Relaxed structures: Amm2 BaTiO3(100) on Pm-3m KHgF3(100)

5 cells of BaTiO3(100) on 4 of KHgF3(100), with [01-3] along [010]; the film is strained by +0.7% and +0.4% in the plane and −0.1% along its normal. The learned potential PET-MAD placed the film on the substrate, for up to three pairs of terminations. DFT then relaxed up to 6 Å on each side of the interface, with the rest of the substrate held and the rest of the film rigid, and the same atoms of each slab alone.

The interface (25 Ba, 60 F, 20 Hg, 20 K, 75 O and 25 Ti atoms), relaxed in r2SCAN+rVV10:
225
Lattice="9.0205 0 0 0 9.0205 0 0 0 53.76" pbc="T T F"
F 2.127 2.967 7.037
F 6.638 2.967 7.037
F 2.127 7.477 7.037
F 6.638 7.477 7.037
K 4.392 4.198 7.397
K 8.902 4.198 7.397
K 4.392 8.708 7.397
K 8.902 8.708 7.397
F 4.322 1.912 8.793
F 8.833 1.912 8.793
F 4.322 6.422 8.793
F 8.833 6.422 8.793
Hg 2.063 2.162 9.111
Hg 6.573 2.162 9.111
Hg 2.063 6.672 9.111
Hg 6.573 6.672 9.111
F 1.755 4.448 9.638
F 6.265 4.448 9.638
F 1.755 8.958 9.638
F 6.265 8.958 9.638
F 2.729 2.24 11.283
F 7.239 2.24 11.283
F 2.729 6.75 11.283
F 7.239 6.75 11.283
K 4.227 0.005 11.442
K 8.738 0.005 11.442
K 4.227 4.516 11.442
K 8.738 4.516 11.442
F 2.255 0 13.51
F 6.765 0 13.51
F 0 2.255 13.51
Hg 2.255 2.255 13.51
F 4.51 2.255 13.51
Hg 6.765 2.255 13.51
F 2.255 4.51 13.51
F 6.765 4.51 13.51
F 0 6.765 13.51
Hg 2.255 6.765 13.51
F 4.51 6.765 13.51
Hg 6.765 6.765 13.51
K 0 0 15.765
K 4.51 0 15.765
F 2.255 2.255 15.765
F 6.765 2.255 15.765
K 0 4.51 15.765
K 4.51 4.51 15.765
F 2.255 6.765 15.765
F 6.765 6.765 15.765
F 2.255 0 18.02
F 6.765 0 18.02
F 0 2.255 18.02
Hg 2.255 2.255 18.02
F 4.51 2.255 18.02
Hg 6.765 2.255 18.02
F 2.255 4.51 18.02
F 6.765 4.51 18.02
F 0 6.765 18.02
Hg 2.255 6.765 18.02
F 4.51 6.765 18.02
Hg 6.765 6.765 18.02
K 0 0 20.275
K 4.51 0 20.275
F 2.255 2.255 20.275
F 6.765 2.255 20.275
K 0 4.51 20.275
K 4.51 4.51 20.275
F 2.255 6.765 20.275
F 6.765 6.765 20.275
F 2.255 0 22.53
F 6.765 0 22.53
F 0 2.255 22.53
Hg 2.255 2.255 22.53
F 4.51 2.255 22.53
Hg 6.765 2.255 22.53
F 2.255 4.51 22.53
F 6.765 4.51 22.53
F 0 6.765 22.53
Hg 2.255 6.765 22.53
F 4.51 6.765 22.53
Hg 6.765 6.765 22.53
K 0.001 8.864 24.443
K 4.68 8.862 24.355
K 0.292 4.888 24.578
F 6.814 7.454 24.608
F 2.536 6.436 24.71
F 1.666 2.785 24.909
K 4.103 4.112 24.895
F 6.4 1.792 24.975
F 2.398 0.067 25.596
F 9.013 6.845 26.088
F 4.945 5.931 26.252
Hg 7.045 6.397 26.638
Hg 2.93 7.417 26.805
Hg 1.56 2.115 26.854
F 8.69 0.402 26.976
F 4.027 2.193 26.986
F 7.281 3.967 26.965
F 1.804 5.119 27.009
F 5.482 8.355 27.045
Hg 6.514 1.533 27.167
O 1.715 1.286 28.725
O 3.491 6.673 28.736
O 7.994 2.204 28.849
Ti 0.066 0.121 28.892
Ti 7.435 3.951 28.925
Ti 1.926 5.459 28.869
O 6.347 5.909 28.855
O 0.862 7.587 28.882
Ti 3.908 2.135 28.968
O 5.46 3.043 29.017
O 0.04 4.789 29.006
Ti 5.586 7.62 28.963
O 7.217 8.488 29.024
O 4.537 0.429 29.087
O 2.771 3.9 29.065
O 0.069 0.351 30.833
Ba 0.997 2.948 30.849
Ba 4.628 4.862 30.818
O 5.395 7.538 30.836
Ba 2.772 8.408 30.786
Ba 6.444 1.247 30.909
O 3.613 2.138 30.915
O 7.25 3.986 30.874
O 1.86 5.739 30.866
Ba 8.234 6.609 30.859
Ti 3.804 2.087 32.844
O 5.413 3.025 32.848
Ti 2.004 5.68 32.828
O 3.613 6.634 32.846
O 0.914 7.593 32.847
O 7.206 8.426 32.834
Ti 0.201 0.273 32.863
O 4.537 0.364 32.855
O 1.799 1.199 32.862
O 8.142 2.191 32.855
Ti 7.412 3.904 32.86
O 2.728 3.981 32.855
O 0.004 4.824 32.854
O 6.329 5.801 32.854
Ti 5.583 7.508 32.881
O 0.025 0.34 34.827
Ba 6.43 1.212 34.825
O 3.633 2.144 34.827
Ba 1.018 3.016 34.825
O 7.242 3.948 34.827
Ba 4.626 4.82 34.825
O 1.829 5.752 34.827
Ba 8.234 6.624 34.825
O 5.438 7.556 34.827
Ba 2.822 8.428 34.825
Ti 0.2 0.289 36.809
O 4.511 0.367 36.81
O 1.803 1.191 36.811
Ti 3.808 2.093 36.809
O 8.119 2.171 36.81
O 5.411 2.995 36.811
Ti 7.416 3.897 36.809
O 2.707 3.976 36.81
O 9.019 4.799 36.811
Ti 2.004 5.702 36.809
O 6.315 5.78 36.81
O 3.607 6.603 36.811
Ti 5.612 7.506 36.809
O 0.902 7.584 36.81
O 7.215 8.407 36.811
O 0.025 0.34 38.796
Ba 6.43 1.212 38.794
O 3.633 2.144 38.796
Ba 1.018 3.016 38.794
O 7.242 3.948 38.796
Ba 4.626 4.82 38.794
O 1.829 5.752 38.796
Ba 8.234 6.624 38.794
O 5.438 7.556 38.796
Ba 2.822 8.428 38.794
Ti 0.2 0.289 40.778
O 4.511 0.367 40.779
O 1.803 1.191 40.78
Ti 3.808 2.093 40.778
O 8.119 2.171 40.779
O 5.411 2.995 40.78
Ti 7.416 3.897 40.778
O 2.707 3.976 40.779
O 9.019 4.799 40.78
Ti 2.004 5.702 40.778
O 6.315 5.78 40.779
O 3.607 6.603 40.78
Ti 5.612 7.506 40.778
O 0.902 7.584 40.779
O 7.215 8.407 40.78
O 0.024 0.338 42.744
Ba 6.429 1.21 42.736
O 3.632 2.142 42.744
Ba 1.017 3.014 42.736
O 7.24 3.946 42.744
Ba 4.625 4.819 42.736
O 1.828 5.75 42.744
Ba 8.234 6.623 42.736
O 5.436 7.554 42.744
Ba 2.821 8.427 42.736
Ti 0.16 0.291 44.78
O 4.545 0.356 44.767
O 1.827 1.212 44.767
Ti 3.768 2.095 44.78
O 8.153 2.16 44.767
O 5.435 3.016 44.767
Ti 7.376 3.899 44.78
O 2.741 3.964 44.767
O 0.023 4.82 44.767
Ti 1.964 5.703 44.78
O 6.349 5.768 44.767
O 3.631 6.624 44.767
Ti 5.572 7.507 44.78
O 0.937 7.572 44.767
O 7.239 8.428 44.767
Ba 6.435 1.208 46.615
Ba 1.023 3.012 46.615
Ba 4.631 4.816 46.615
Ba 8.239 6.62 46.615
Ba 2.827 8.425 46.615
O 0.021 0.337 46.667
O 3.629 2.141 46.667
O 7.237 3.945 46.667
O 1.825 5.749 46.667
O 5.433 7.553 46.667

The strained slab of Amm2 BaTiO3(100) alone (25 Ba, 75 O and 25 Ti atoms), relaxed in r2SCAN+rVV10:
125
Lattice="9.0205 0 0 0 9.0205 0 0 0 32" pbc="T T F"
O 4.473 0.41 7.116
O 1.74 1.226 7.116
O 8.082 2.213 7.115
O 5.348 3.03 7.116
O 2.67 4.018 7.115
O 8.956 4.834 7.116
O 6.278 5.821 7.116
O 3.544 6.638 7.115
O 0.865 7.626 7.115
O 7.151 8.442 7.116
Ti 0.197 0.285 7.228
Ti 3.805 2.089 7.229
Ti 7.414 3.892 7.229
Ti 2.002 5.697 7.228
Ti 5.609 7.5 7.228
Ba 6.421 1.216 9.008
Ba 1.009 3.021 9.009
Ba 4.617 4.825 9.009
Ba 8.225 6.629 9.008
Ba 2.812 8.433 9.008
O 0.025 0.342 9.096
O 3.634 2.146 9.096
O 7.242 3.949 9.095
O 1.83 5.754 9.095
O 5.438 7.557 9.096
Ti 0.206 0.282 11.095
O 4.53 0.38 11.079
O 1.802 1.215 11.079
Ti 3.814 2.086 11.095
O 8.139 2.184 11.079
O 5.411 3.019 11.08
Ti 7.422 3.89 11.095
O 2.726 3.989 11.079
O 9.019 4.823 11.079
Ti 2.01 5.694 11.095
O 6.334 5.793 11.079
O 3.606 6.627 11.08
Ti 5.618 7.498 11.095
O 0.922 7.597 11.079
O 7.215 8.431 11.079
O 0.03 0.341 13.053
Ba 6.435 1.213 13.051
O 3.638 2.145 13.053
Ba 1.023 3.017 13.051
O 7.247 3.949 13.053
Ba 4.631 4.821 13.051
O 1.834 5.753 13.053
Ba 8.239 6.625 13.051
O 5.442 7.557 13.053
Ba 2.827 8.429 13.051
Ti 0.205 0.29 15.035
O 4.516 0.368 15.036
O 1.808 1.192 15.037
Ti 3.813 2.094 15.035
O 8.124 2.172 15.036
O 5.416 2.996 15.037
Ti 7.421 3.898 15.035
O 2.712 3.977 15.036
O 0.004 4.8 15.037
Ti 2.009 5.702 15.035
O 6.32 5.781 15.036
O 3.612 6.604 15.037
Ti 5.617 7.507 15.035
O 0.907 7.585 15.036
O 7.22 8.408 15.037
O 0.03 0.341 17.022
Ba 6.435 1.213 17.02
O 3.638 2.145 17.022
Ba 1.023 3.017 17.02
O 7.247 3.949 17.022
Ba 4.631 4.821 17.02
O 1.834 5.753 17.022
Ba 8.239 6.625 17.02
O 5.442 7.557 17.022
Ba 2.827 8.429 17.02
Ti 0.205 0.29 19.004
O 4.516 0.368 19.005
O 1.808 1.192 19.006
Ti 3.813 2.094 19.004
O 8.124 2.172 19.005
O 5.416 2.996 19.006
Ti 7.421 3.898 19.004
O 2.712 3.977 19.005
O 0.004 4.8 19.006
Ti 2.009 5.702 19.004
O 6.32 5.781 19.005
O 3.612 6.604 19.006
Ti 5.617 7.507 19.004
O 0.907 7.585 19.005
O 7.22 8.408 19.006
O 0.029 0.339 20.971
Ba 6.434 1.211 20.962
O 3.637 2.143 20.971
Ba 1.022 3.015 20.962
O 7.245 3.947 20.971
Ba 4.63 4.82 20.962
O 1.833 5.751 20.971
Ba 8.239 6.624 20.962
O 5.441 7.555 20.971
Ba 2.826 8.428 20.962
Ti 0.165 0.292 23.006
O 4.55 0.357 22.994
O 1.832 1.213 22.993
Ti 3.773 2.096 23.006
O 8.159 2.161 22.994
O 5.44 3.017 22.993
Ti 7.381 3.9 23.006
O 2.746 3.965 22.994
O 0.028 4.821 22.993
Ti 1.969 5.704 23.006
O 6.354 5.769 22.994
O 3.636 6.625 22.993
Ti 5.577 7.508 23.006
O 0.942 7.574 22.994
O 7.245 8.429 22.993
Ba 6.44 1.209 24.841
Ba 1.028 3.013 24.841
Ba 4.636 4.817 24.841
Ba 8.244 6.622 24.841
Ba 2.832 8.426 24.841
O 0.026 0.338 24.893
O 3.634 2.142 24.893
O 7.242 3.946 24.893
O 1.83 5.75 24.893
O 5.438 7.554 24.893

The interface (25 Ba, 60 F, 20 Hg, 20 K, 75 O and 25 Ti atoms), relaxed in r2SCAN+rVV10:
225
Lattice="9.0205 0 0 0 9.0205 0 0 0 53.76" pbc="T T F"
F 2.127 2.967 6.892
F 6.638 2.967 6.892
F 2.127 7.477 6.892
F 6.638 7.477 6.892
K 4.392 4.198 7.253
K 8.902 4.198 7.253
K 4.392 8.708 7.253
K 8.902 8.708 7.253
F 4.322 1.912 8.648
F 8.833 1.912 8.648
F 4.322 6.422 8.648
F 8.833 6.422 8.648
Hg 2.063 2.162 8.966
Hg 6.573 2.162 8.966
Hg 2.063 6.672 8.966
Hg 6.573 6.672 8.966
F 1.755 4.448 9.494
F 6.265 4.448 9.494
F 1.755 8.958 9.494
F 6.265 8.958 9.494
F 2.729 2.24 11.138
F 7.239 2.24 11.138
F 2.729 6.75 11.138
F 7.239 6.75 11.138
K 4.227 0.005 11.297
K 8.738 0.005 11.297
K 4.227 4.516 11.297
K 8.738 4.516 11.297
F 2.255 0 13.365
F 6.765 0 13.365
F 0 2.255 13.365
Hg 2.255 2.255 13.365
F 4.51 2.255 13.365
Hg 6.765 2.255 13.365
F 2.255 4.51 13.365
F 6.765 4.51 13.365
F 0 6.765 13.365
Hg 2.255 6.765 13.365
F 4.51 6.765 13.365
Hg 6.765 6.765 13.365
K 0 0 15.62
K 4.51 0 15.62
F 2.255 2.255 15.62
F 6.765 2.255 15.62
K 0 4.51 15.62
K 4.51 4.51 15.62
F 2.255 6.765 15.62
F 6.765 6.765 15.62
F 2.255 0 17.875
F 6.765 0 17.875
F 0 2.255 17.875
Hg 2.255 2.255 17.875
F 4.51 2.255 17.875
Hg 6.765 2.255 17.875
F 2.255 4.51 17.875
F 6.765 4.51 17.875
F 0 6.765 17.875
Hg 2.255 6.765 17.875
F 4.51 6.765 17.875
Hg 6.765 6.765 17.875
K 0 0 20.131
K 4.51 0 20.131
F 2.255 2.255 20.131
F 6.765 2.255 20.131
K 0 4.51 20.131
K 4.51 4.51 20.131
F 2.255 6.765 20.131
F 6.765 6.765 20.131
F 2.255 0 22.386
F 6.765 0 22.386
F 0 2.255 22.386
Hg 2.255 2.255 22.386
F 4.51 2.255 22.386
Hg 6.765 2.255 22.386
F 2.255 4.51 22.386
F 6.765 4.51 22.386
F 0 6.765 22.386
Hg 2.255 6.765 22.386
F 4.51 6.765 22.386
Hg 6.765 6.765 22.386
K 0.069 4.539 24.06
K 4.557 4.443 24.242
K 4.518 8.991 24.172
F 7.071 2.862 24.558
F 2.057 6.22 24.561
F 2.96 2.098 24.714
F 5.978 6.754 24.691
K 8.546 0.167 25.21
F 6.207 0.24 26.206
F 8.049 5.779 26.346
F 1.147 3.689 26.405
F 3.998 5.339 26.535
F 3.462 8.501 26.501
Hg 7.37 3.753 26.704
Hg 3.154 1.968 26.781
Hg 1.761 5.879 26.756
Hg 5.534 7.17 26.794
F 5.297 2.961 26.956
F 8.308 1.808 27.123
F 0.701 7.808 27.071
Ba 6.308 1.087 28.785
O 3.355 1.944 28.816
O 5.349 7.363 28.889
Ba 0.78 2.851 29.009
O 7.133 3.896 29.033
Ba 4.463 4.615 29.002
O 1.694 5.575 28.99
Ba 8.151 6.587 28.98
Ba 2.59 8.303 28.962
O 8.851 0.196 29.209
O 4.366 0.217 30.885
O 5.233 2.847 30.888
O 2.592 3.814 30.939
Ti 7.253 3.78 30.931
Ti 1.833 5.562 30.945
O 3.47 6.484 30.925
Ti 0.023 0.154 30.959
O 1.697 1.091 30.994
Ti 3.606 1.922 31.016
O 7.985 2.068 30.991
O 8.892 4.699 30.972
O 6.172 5.649 30.968
O 0.798 7.41 31
Ti 5.442 7.362 30.978
O 7.043 8.276 30.983
Ba 6.294 1.081 32.927
O 3.52 1.985 32.913
Ba 0.846 2.879 32.95
Ba 4.474 4.68 32.936
O 5.273 7.416 32.925
Ba 2.647 8.266 32.943
O 8.876 0.201 33.017
O 7.074 3.818 32.964
O 1.71 5.589 32.951
Ba 8.092 6.481 32.952
Ti 0.052 0.145 34.928
O 4.362 0.223 34.928
O 1.655 1.047 34.929
Ti 3.66 1.949 34.928
O 7.971 2.027 34.928
O 5.263 2.851 34.929
O 2.558 3.831 34.928
Ti 7.268 3.753 34.928
O 8.871 4.655 34.929
Ti 1.856 5.558 34.928
O 6.166 5.636 34.928
O 3.459 6.459 34.929
O 0.754 7.44 34.928
Ti 5.464 7.362 34.928
O 7.067 8.263 34.929
O 8.897 0.196 36.914
Ba 6.282 1.068 36.913
O 3.485 2 36.914
Ba 0.87 2.872 36.913
O 7.093 3.804 36.914
Ba 4.478 4.676 36.913
O 1.681 5.608 36.914
Ba 8.086 6.48 36.913
O 5.289 7.412 36.914
Ba 2.674 8.284 36.913
Ti 0.052 0.145 38.897
O 4.362 0.223 38.897
O 1.655 1.047 38.898
Ti 3.66 1.949 38.897
O 7.971 2.027 38.897
O 5.263 2.851 38.898
O 2.558 3.831 38.897
Ti 7.268 3.753 38.897
O 8.871 4.655 38.898
Ti 1.856 5.558 38.897
O 6.166 5.636 38.897
O 3.459 6.459 38.898
O 0.754 7.44 38.897
Ti 5.464 7.362 38.897
O 7.067 8.263 38.898
O 8.897 0.196 40.883
Ba 6.282 1.068 40.882
O 3.485 2 40.883
Ba 0.87 2.872 40.882
O 7.093 3.804 40.883
Ba 4.478 4.676 40.882
O 1.681 5.608 40.883
Ba 8.086 6.48 40.882
O 5.289 7.412 40.883
Ba 2.674 8.284 40.882
Ti 0.052 0.136 42.838
Ti 3.66 1.94 42.838
Ti 7.268 3.745 42.838
Ti 1.856 5.549 42.838
Ti 5.464 7.353 42.838
O 4.372 0.237 42.855
O 1.644 1.07 42.855
O 7.98 2.041 42.855
O 5.252 2.874 42.855
O 2.568 3.845 42.855
O 8.861 4.678 42.855
O 6.176 5.649 42.855
O 3.448 6.482 42.855
O 0.764 7.453 42.855
O 7.056 8.286 42.855
O 8.895 0.195 44.836
O 3.482 1.999 44.836
O 7.091 3.803 44.836
O 1.678 5.607 44.836
O 5.287 7.411 44.836
Ba 6.275 1.07 44.923
Ba 0.863 2.874 44.923
Ba 4.471 4.678 44.923
Ba 8.079 6.482 44.923
Ba 2.667 8.286 44.923
Ti 0.046 0.138 46.709
Ti 3.655 1.942 46.709
Ti 7.263 3.746 46.709
Ti 1.851 5.55 46.709
Ti 5.459 7.354 46.709
O 4.322 0.265 46.829
O 1.588 1.079 46.828
O 7.93 2.069 46.829
O 5.196 2.883 46.828
O 2.518 3.873 46.829
O 8.804 4.687 46.828
O 6.126 5.677 46.829
O 3.392 6.491 46.828
O 0.714 7.482 46.829
O 7 8.295 46.828

The strained slab of Amm2 BaTiO3(100) alone (25 Ba, 75 O and 25 Ti atoms), relaxed in r2SCAN+rVV10:
125
Lattice="9.0205 0 0 0 9.0205 0 0 0 32" pbc="T T F"
O 8.894 0.2 7.103
O 3.482 2.003 7.103
O 7.09 3.807 7.103
O 1.678 5.611 7.102
O 5.286 7.415 7.103
Ba 6.277 1.073 7.157
Ba 0.864 2.877 7.157
Ba 4.472 4.682 7.157
Ba 8.08 6.485 7.158
Ba 2.669 8.288 7.158
Ti 0.007 0.156 8.991
O 4.396 0.218 9.008
O 1.676 1.077 9.008
Ti 3.615 1.96 8.991
O 8.004 2.023 9.008
O 5.285 2.881 9.009
O 2.592 3.827 9.008
Ti 7.222 3.764 8.991
O 8.893 4.685 9.008
Ti 1.811 5.568 8.991
O 6.2 5.631 9.008
O 3.48 6.489 9.008
O 0.788 7.435 9.008
Ti 5.419 7.372 8.992
O 7.088 8.293 9.008
O 8.896 0.2 11.022
Ba 6.273 1.075 11.038
O 3.483 2.004 11.022
Ba 0.861 2.878 11.037
O 7.091 3.808 11.022
Ba 4.469 4.683 11.037
O 1.679 5.612 11.022
Ba 8.078 6.486 11.037
O 5.287 7.416 11.021
Ba 2.665 8.291 11.037
Ti 0.048 0.152 12.993
O 4.358 0.23 12.994
O 1.651 1.053 12.995
Ti 3.656 1.956 12.993
O 7.966 2.034 12.994
O 5.259 2.857 12.995
O 2.554 3.838 12.994
Ti 7.264 3.76 12.993
O 8.867 4.662 12.995
Ti 1.852 5.564 12.993
O 6.162 5.642 12.994
O 3.455 6.466 12.995
O 0.75 7.446 12.994
Ti 5.46 7.368 12.993
O 7.063 8.27 12.995
O 8.893 0.202 14.979
Ba 6.278 1.074 14.978
O 3.481 2.006 14.979
Ba 0.866 2.878 14.978
O 7.089 3.81 14.979
Ba 4.474 4.683 14.978
O 1.677 5.614 14.979
Ba 8.082 6.487 14.978
O 5.285 7.418 14.979
Ba 2.67 8.291 14.978
Ti 0.048 0.152 16.962
O 4.358 0.23 16.963
O 1.651 1.053 16.964
Ti 3.656 1.956 16.962
O 7.966 2.034 16.963
O 5.259 2.857 16.964
O 2.554 3.838 16.963
Ti 7.264 3.76 16.962
O 8.867 4.662 16.964
Ti 1.852 5.564 16.962
O 6.162 5.642 16.963
O 3.455 6.466 16.964
O 0.75 7.446 16.963
Ti 5.46 7.368 16.962
O 7.063 8.27 16.964
O 8.893 0.202 18.948
Ba 6.278 1.074 18.947
O 3.481 2.006 18.948
Ba 0.866 2.878 18.947
O 7.089 3.81 18.948
Ba 4.474 4.683 18.947
O 1.677 5.614 18.948
Ba 8.082 6.487 18.947
O 5.285 7.418 18.948
Ba 2.67 8.291 18.947
Ti 0.048 0.143 20.904
O 4.368 0.243 20.92
O 1.64 1.076 20.92
Ti 3.656 1.947 20.904
O 7.976 2.047 20.92
O 5.248 2.88 20.92
Ti 7.264 3.751 20.904
O 2.564 3.852 20.92
O 8.857 4.684 20.92
Ti 1.852 5.555 20.904
O 6.172 5.656 20.92
O 3.444 6.489 20.92
Ti 5.46 7.359 20.904
O 0.76 7.46 20.92
O 7.052 8.293 20.92
O 8.891 0.201 22.901
O 3.478 2.005 22.901
O 7.087 3.809 22.901
O 1.674 5.614 22.901
O 5.282 7.418 22.901
Ba 6.271 1.076 22.988
Ba 0.859 2.88 22.988
Ba 4.467 4.684 22.988
Ba 8.075 6.488 22.988
Ba 2.663 8.293 22.988
Ti 0.042 0.145 24.774
Ti 3.651 1.949 24.774
Ti 7.259 3.753 24.774
Ti 1.847 5.557 24.774
Ti 5.455 7.361 24.774
O 4.318 0.272 24.894
O 1.584 1.085 24.893
O 7.926 2.076 24.894
O 5.192 2.889 24.893
O 2.514 3.88 24.894
O 8.8 4.693 24.893
O 6.122 5.684 24.894
O 3.388 6.497 24.893
O 0.71 7.488 24.894
O 6.996 8.301 24.893

The interface (25 Ba, 60 F, 20 Hg, 20 K, 75 O and 25 Ti atoms), relaxed in r2SCAN+rVV10:
225
Lattice="9.0205 0 0 0 9.0205 0 0 0 53.76" pbc="T T F"
Hg 2.244 2.246 6.879
Hg 6.754 2.246 6.879
Hg 2.244 6.756 6.879
Hg 6.754 6.756 6.879
F 4.499 2.241 7.01
F 9.009 2.241 7.01
F 2.241 4.5 6.986
F 6.751 4.5 6.986
F 4.499 6.752 7.01
F 9.009 6.752 7.01
F 2.241 9.01 6.986
F 6.751 9.01 6.986
K 4.504 4.496 9.032
K 9.015 4.496 9.032
K 4.504 9.007 9.032
K 9.015 9.007 9.032
F 2.253 2.251 9.158
F 6.763 2.251 9.158
F 2.253 6.761 9.158
F 6.763 6.761 9.158
F 2.255 0 11.402
F 6.765 0 11.402
F 0 2.255 11.402
Hg 2.255 2.255 11.402
F 4.51 2.255 11.402
Hg 6.765 2.255 11.402
F 2.255 4.51 11.402
F 6.765 4.51 11.402
F 0 6.765 11.402
Hg 2.255 6.765 11.402
F 4.51 6.765 11.402
Hg 6.765 6.765 11.402
K 0 0 13.657
K 4.51 0 13.657
F 2.255 2.255 13.657
F 6.765 2.255 13.657
K 0 4.51 13.657
K 4.51 4.51 13.657
F 2.255 6.765 13.657
F 6.765 6.765 13.657
F 2.255 0 15.912
F 6.765 0 15.912
F 0 2.255 15.912
Hg 2.255 2.255 15.912
F 4.51 2.255 15.912
Hg 6.765 2.255 15.912
F 2.255 4.51 15.912
F 6.765 4.51 15.912
F 0 6.765 15.912
Hg 2.255 6.765 15.912
F 4.51 6.765 15.912
Hg 6.765 6.765 15.912
K 0 0 18.167
K 4.51 0 18.167
F 2.255 2.255 18.167
F 6.765 2.255 18.167
K 0 4.51 18.167
K 4.51 4.51 18.167
F 2.255 6.765 18.167
F 6.765 6.765 18.167
F 2.255 0 20.422
F 6.765 0 20.422
F 0 2.255 20.422
Hg 2.255 2.255 20.422
F 4.51 2.255 20.422
Hg 6.765 2.255 20.422
F 2.255 4.51 20.422
F 6.765 4.51 20.422
F 0 6.765 20.422
Hg 2.255 6.765 20.422
F 4.51 6.765 20.422
Hg 6.765 6.765 20.422
K 0.079 8.992 22.425
K 4.351 4.273 22.467
K 8.802 4.72 22.498
K 4.524 8.817 22.455
F 2.803 1.836 22.598
F 6.65 2.838 22.61
F 1.566 6.78 22.649
F 7.121 7.177 22.64
F 4.295 6.487 23.992
F 2.076 4.277 24.185
F 8.879 2.341 24.476
F 2.037 8.849 24.566
F 5.99 0.098 24.723
Hg 2.346 2.098 24.712
Hg 6.812 2.781 24.848
F 7.321 5.253 24.802
Hg 2.185 6.51 24.758
F 4.655 2.895 24.888
Hg 6.435 7.109 24.956
F 1.304 5.91 26.675
F 2.646 2.171 26.909
K 3.9 4.757 26.934
F 8.132 0.526 27.022
K 0.124 3.173 27.049
F 6.383 3.748 26.954
F 4.505 7.54 26.954
K 5.45 1.117 27.09
K 1.885 8.553 27.141
Ti 8.358 0.302 28.943
O 3.623 0.455 28.938
O 4.5 3.051 28.928
O 1.844 4.061 28.884
O 8.166 4.844 28.914
O 5.461 5.786 28.932
Ti 4.793 7.467 28.94
O 0.089 7.646 28.931
O 0.908 1.269 28.961
Ti 2.927 2.138 29.035
O 7.26 2.229 29.005
Ti 6.596 3.928 28.983
Ti 1.162 5.767 29.009
O 2.743 6.668 28.95
O 6.323 8.449 28.96
Ba 7.383 6.663 30.839
O 8.186 0.358 30.923
Ba 5.57 1.237 30.874
O 2.764 2.203 30.917
Ba 0.149 3.049 30.884
O 6.389 3.999 30.912
Ba 3.772 4.857 30.883
O 0.989 5.785 30.882
O 4.584 7.568 30.909
Ba 1.973 8.472 30.886
Ti 8.359 0.312 32.874
O 3.673 0.42 32.886
O 0.951 1.248 32.891
Ti 2.947 2.125 32.915
O 7.283 2.222 32.887
O 4.552 3.055 32.892
Ti 6.559 3.932 32.891
O 1.866 4.028 32.896
O 8.169 4.863 32.887
Ti 1.14 5.737 32.917
O 5.482 5.821 32.895
O 2.745 6.659 32.893
Ti 4.761 7.529 32.877
O 0.073 7.617 32.888
O 6.362 8.463 32.891
O 8.191 0.376 34.865
Ba 5.576 1.248 34.864
O 2.779 2.18 34.865
Ba 0.163 3.053 34.864
O 6.387 3.984 34.865
Ba 3.772 4.857 34.864
O 0.975 5.789 34.865
Ba 7.38 6.661 34.864
O 4.583 7.593 34.865
Ba 1.967 8.465 34.864
Ti 8.366 0.326 36.847
O 3.656 0.404 36.848
O 0.948 1.228 36.849
Ti 2.954 2.13 36.847
O 7.264 2.208 36.848
O 4.556 3.032 36.849
Ti 6.562 3.934 36.847
O 1.852 4.012 36.848
O 8.165 4.836 36.849
Ti 1.149 5.738 36.847
O 5.46 5.816 36.848
O 2.752 6.64 36.849
Ti 4.758 7.542 36.847
O 0.048 7.62 36.848
O 6.361 8.444 36.849
O 8.191 0.376 38.834
Ba 5.576 1.248 38.833
O 2.779 2.18 38.834
Ba 0.163 3.053 38.833
O 6.387 3.984 38.834
Ba 3.772 4.857 38.833
O 0.975 5.789 38.834
Ba 7.38 6.661 38.833
O 4.583 7.593 38.834
Ba 1.967 8.465 38.833
Ti 8.366 0.326 40.816
O 3.656 0.404 40.817
O 0.948 1.228 40.818
Ti 2.954 2.13 40.816
O 7.264 2.208 40.817
O 4.556 3.032 40.818
Ti 6.562 3.934 40.816
O 1.852 4.012 40.817
O 8.165 4.836 40.818
Ti 1.149 5.738 40.816
O 5.46 5.816 40.817
O 2.752 6.64 40.818
Ti 4.758 7.542 40.816
O 0.048 7.62 40.817
O 6.361 8.444 40.818
O 8.19 0.374 42.783
Ba 5.575 1.247 42.775
O 2.777 2.178 42.783
Ba 0.163 3.051 42.775
O 6.386 3.982 42.783
Ba 3.771 4.855 42.775
O 0.973 5.786 42.783
Ba 7.379 6.659 42.775
O 4.582 7.59 42.783
Ba 1.967 8.463 42.775
Ti 8.325 0.327 44.818
O 3.691 0.393 44.806
O 0.973 1.248 44.805
Ti 2.913 2.131 44.818
O 7.299 2.197 44.806
O 4.581 3.052 44.805
Ti 6.521 3.936 44.818
O 1.887 4.001 44.806
O 8.189 4.856 44.805
Ti 1.109 5.74 44.818
O 5.495 5.805 44.806
O 2.777 6.661 44.805
Ti 4.717 7.544 44.818
O 0.082 7.609 44.806
O 6.385 8.465 44.805
O 8.187 0.373 46.705
Ba 5.58 1.245 46.653
O 2.774 2.177 46.705
Ba 0.168 3.049 46.653
O 6.383 3.982 46.705
Ba 3.776 4.853 46.653
O 0.97 5.786 46.705
Ba 7.385 6.657 46.653
O 4.578 7.59 46.705
Ba 1.972 8.461 46.653
